Relaxed crystal structures

ZrOsTe (F-43m), relaxed in PBE:
{"group": "F-43m", "cell": {"a": 6.357}, "sites": [["Zr", "4a", 0, 0, 0], ["Os", "4c", 0.25, 0.25, 0.25], ["Te", "4b", 0.5, 0.5, 0.5]]}
